Relaxed structures from a DFT study of the aqueous cleavage of the In-N bond of InCl2(H2O)-NH2 (a cluster model of InN) by water; 3 further explicit waters, hydrolysis

They can include metastable forms and fragments. Learned potentials proposed many of the starting structures.

The reactants' complex (2 Cl, 12 H, 1 In, 1 N and 5 O atoms, singlet), relaxed in B3LYP-D4 in a continuum of water:
21
pbc="F F F"
O -0.001 -0.003 -1.838
In 0.351 -0.945 0.27
Cl 0.178 -1.916 2.565
Cl 2.474 -1.994 -0.531
N -0.897 -2.627 -0.596
O -0.879 2.159 2.007
O -1.727 0.06 0.567
O 1.164 0.937 0.858
O 1.125 2.374 -1.353
H 0.418 0.903 -1.844
H -1.875 -2.556 -0.301
H -0.887 -2.629 -1.62
H -0.551 -3.539 -0.286
H -0.908 1.999 2.963
H -0.005 1.778 1.697
H -1.592 0.873 1.129
H -2.088 0.383 -0.275
H 1.267 1.931 -0.465
H 1.998 0.817 1.336
H 0.426 -0.498 -2.555
H 2.01 2.494 -1.729

The products' complex (2 Cl, 12 H, 1 In, 1 N and 5 O atoms, singlet), relaxed in B3LYP-D4 in a continuum of water:
21
pbc="F F F"
O -1.584 1.759 -0.934
In 0.375 1.817 -0.212
Cl 2.125 2.898 -1.517
Cl -0.06 3.648 1.455
N -0.779 -1.553 1.329
O 2.469 -1.361 -0.149
O 0.597 -0.033 -1.649
O 1.071 0.445 1.227
O -2.013 -0.82 -1.094
H -2.145 2.342 -0.4
H -0.053 -0.777 1.379
H -1.38 -1.53 2.158
H -0.312 -2.464 1.282
H 3.378 -1.084 -0.339
H -2.038 0.184 -1.039
H 1.297 -0.621 -1.272
H -0.243 -0.542 -1.606
H -2.757 -1.097 -1.648
H 1.289 0.887 2.061
H -1.354 -1.409 0.471
H 2.115 -0.69 0.495

A reactant or product on its own (2 Cl, 4 H, 1 In, 1 N and 1 O atoms, singlet), relaxed in B3LYP-D4 in a continuum of water:
9
pbc="F F F"
N 1.409 0.101 0.429
In -0.734 -0.226 -0.012
O -1.069 0.912 -1.676
Cl -1.932 0.441 1.968
Cl -0.976 -2.603 -0.32
H 1.717 -0.446 1.24
H 1.602 1.088 0.631
H 1.998 -0.17 -0.366
H -2.014 0.902 -1.893
